Relaxed structures: Pb(111) on Mo2C(111) (ζ-Fe2N structure)

The metal film is strained to fit the substrate, and the learned potential PET-MAD placed it. DFT then relaxed the substrate's upper half and the film's two nearest planes, with the rest of the film rigid.

The strained film alone (56 Pb atoms), relaxed in r2SCAN+rVV10:
56
Lattice="7.0197 0 0 -2.4947 20.9325 0 0 0 30.2643" pbc="T T F"
Pb 5.474 0.67 15.896
Pb 0.082 3.684 15.92
Pb 1.778 6.65 15.931
Pb 5.236 6.676 15.924
Pb -0.15 9.672 15.901
Pb 3.355 9.665 15.917
Pb 1.553 12.599 15.889
Pb 5.054 12.635 15.925
Pb -0.319 15.608 15.949
Pb 3.159 15.617 15.916
Pb -2.187 18.605 15.883
Pb 1.314 18.628 15.908
Pb 1.965 0.683 15.953
Pb 3.639 3.703 15.962
Pb 0.3 1.733 18.619
Pb 3.818 1.717 18.635
Pb 1.941 4.723 18.647
Pb 5.451 4.722 18.63
Pb 0.094 7.707 18.627
Pb 3.611 7.707 18.611
Pb 1.741 10.714 18.641
Pb 5.235 10.706 18.64
Pb -0.105 13.663 18.635
Pb 3.384 13.695 18.623
Pb -1.952 16.679 18.617
Pb 1.534 16.686 18.626
Pb -0.356 19.679 18.631
Pb 3.175 19.664 18.605
Pb 2.061 2.476 21.641
Pb 5.571 2.476 21.641
Pb 0.201 5.466 21.641
Pb 3.711 5.466 21.641
Pb 1.85 8.457 21.641
Pb 5.36 8.457 21.641
Pb -0.011 11.447 21.641
Pb 3.499 11.447 21.641
Pb 1.639 14.438 21.641
Pb 5.149 14.438 21.641
Pb -0.222 17.428 21.641
Pb 3.288 17.428 21.641
Pb -2.083 20.418 21.641
Pb 1.427 20.418 21.641
Pb 2.132 0.482 24.501
Pb 5.642 0.482 24.501
Pb 0.271 3.473 24.501
Pb 3.781 3.473 24.501
Pb 1.921 6.463 24.501
Pb 5.43 6.463 24.501
Pb 0.06 9.454 24.501
Pb 3.57 9.454 24.501
Pb 1.709 12.444 24.501
Pb 5.219 12.444 24.501
Pb -0.151 15.434 24.501
Pb 3.359 15.434 24.501
Pb -2.012 18.425 24.501
Pb 1.498 18.425 24.501

The substrate's slab alone (36 C and 72 Mo atoms), relaxed in r2SCAN+rVV10:
108
Lattice="7.0197 0 0 -2.4947 20.9325 0 0 0 30.2643" pbc="T T F"
Mo 2.748 0.836 5.5
Mo -0.423 7.814 5.5
Mo 3.425 14.791 5.5
Mo 5.554 0.463 6.064
C 4.188 2.102 6.064
C 2.575 5.329 6.086
Mo 2.382 7.441 6.064
C 1.017 9.079 6.064
C -0.597 12.306 6.086
Mo -0.789 14.418 6.064
C 4.865 16.057 6.064
C 3.252 19.284 6.086
Mo 4.606 5.487 6.278
Mo 1.435 12.465 6.278
Mo -1.736 19.442 6.278
Mo 0.549 5.262 6.609
Mo 4.397 12.239 6.609
Mo 1.226 19.217 6.609
C 0.608 3.217 6.891
Mo 2.688 3.382 6.91
C 4.456 10.195 6.891
Mo -0.484 10.36 6.91
C 1.284 17.172 6.891
Mo 3.365 17.337 6.91
C 6.092 6.743 7.039
C 2.92 13.72 7.039
C -0.251 20.698 7.039
Mo 5.583 3.144 7.264
Mo 2.412 10.121 7.264
Mo -0.76 17.099 7.264
Mo 0.728 1.204 7.472
Mo 4.576 8.181 7.472
Mo 1.404 15.159 7.472
Mo 3.727 0.91 8.03
Mo 0.555 7.887 8.03
Mo 4.404 14.865 8.03
Mo 2.688 6.031 8.271
Mo -0.483 13.009 8.271
Mo 3.365 19.986 8.271
Mo 5.586 5.739 8.809
Mo 2.415 12.717 8.809
Mo -0.757 19.694 8.809
Mo 0.778 3.809 9.06
Mo 4.626 10.787 9.06
Mo 1.455 17.764 9.06
C 0.285 0.193 9.286
C 5.719 3.682 9.286
C 4.134 7.17 9.286
C 2.548 10.659 9.286
C 0.962 14.148 9.286
C -0.624 17.637 9.286
Mo 3.641 3.549 9.51
Mo 0.469 10.526 9.51
Mo 4.318 17.504 9.51
Mo 5.91 1.666 9.886
Mo 2.739 8.644 9.886
Mo -0.433 15.621 9.886
C 3.816 1.528 10.081
C 2.19 4.955 10.085
C 0.645 8.505 10.081
C -0.982 11.932 10.085
C 4.493 15.483 10.081
C 2.866 18.91 10.085
Mo 1.725 1.362 10.324
Mo 5.573 8.34 10.324
Mo 2.402 15.317 10.324
Mo 0.772 6.44 10.541
Mo 4.621 13.418 10.541
Mo 1.449 20.395 10.541
Mo 3.651 6.126 11.072
Mo 0.479 13.104 11.072
Mo 4.328 20.081 11.072
Mo 5.79 4.288 11.321
Mo 2.618 11.265 11.321
Mo -0.553 18.243 11.321
Mo 1.768 3.979 11.904
Mo 5.616 10.957 11.904
Mo 2.445 17.934 11.904
Mo 3.94 2.049 12.102
Mo 0.768 9.027 12.102
Mo 4.616 16.004 12.102
C 0.254 5.432 12.305
C 4.102 12.409 12.305
C 0.931 19.387 12.305
Mo -0.189 1.81 12.451
C 1.896 1.97 12.482
Mo 3.659 8.788 12.451
C 5.744 8.947 12.482
Mo 0.487 15.765 12.451
C 2.573 15.925 12.482
Mo 5.797 6.904 12.746
Mo 2.625 13.881 12.746
Mo -0.546 20.859 12.746
Mo 1.74 6.679 13.076
Mo -1.432 13.656 13.076
Mo 2.416 20.634 13.076
C 5.338 3.104 13.291
Mo 3.96 4.729 13.29
C 3.769 6.836 13.263
C 2.166 10.082 13.291
Mo 0.788 11.706 13.29
C 0.597 13.813 13.263
C -1.005 17.059 13.291
Mo 4.637 18.684 13.29
C 4.446 20.791 13.263
Mo -0.239 4.364 13.853
Mo 3.609 11.342 13.853
Mo 0.438 18.319 13.853

The strained film alone (56 Pb atoms), relaxed in r2SCAN+rVV10:
56
Lattice="7.0197 0 0 -2.4947 20.9325 0 0 0 30.2643" pbc="T T F"
Pb 2.091 0.688 15.917
Pb 5.6 0.688 15.917
Pb 0.23 3.678 15.917
Pb 3.74 3.678 15.917
Pb 1.879 6.668 15.917
Pb 5.389 6.668 15.917
Pb 0.019 9.659 15.917
Pb 3.529 9.659 15.917
Pb 1.668 12.649 15.917
Pb 5.178 12.649 15.917
Pb -0.193 15.639 15.917
Pb 3.317 15.639 15.917
Pb -2.053 18.63 15.917
Pb 1.457 18.63 15.917
Pb 0.41 1.793 18.636
Pb 3.92 1.793 18.636
Pb 2.059 4.783 18.636
Pb 5.569 4.783 18.636
Pb 0.198 7.773 18.636
Pb 3.708 7.773 18.636
Pb 1.847 10.764 18.636
Pb 5.358 10.764 18.636
Pb -0.013 13.754 18.636
Pb 3.497 13.754 18.636
Pb -1.874 16.744 18.636
Pb 1.636 16.744 18.636
Pb -0.224 19.735 18.636
Pb 3.285 19.735 18.636
Pb 2.149 2.657 21.662
Pb 5.659 2.657 21.662
Pb 0.288 5.647 21.662
Pb 3.798 5.647 21.662
Pb 1.938 8.638 21.662
Pb 5.447 8.638 21.662
Pb 0.077 11.628 21.662
Pb 3.587 11.628 21.662
Pb 1.726 14.618 21.662
Pb 5.236 14.618 21.662
Pb -0.134 17.609 21.662
Pb 3.376 17.609 21.662
Pb -1.995 20.599 21.662
Pb 1.515 20.599 21.662
Pb 2.22 0.663 24.522
Pb 5.729 0.663 24.522
Pb 0.359 3.654 24.522
Pb 3.869 3.654 24.522
Pb 2.008 6.644 24.522
Pb 5.518 6.644 24.522
Pb 0.148 9.634 24.522
Pb 3.657 9.634 24.522
Pb 1.797 12.625 24.522
Pb 5.307 12.625 24.522
Pb -0.064 15.615 24.522
Pb 3.446 15.615 24.522
Pb -1.924 18.605 24.522
Pb 1.585 18.605 24.522
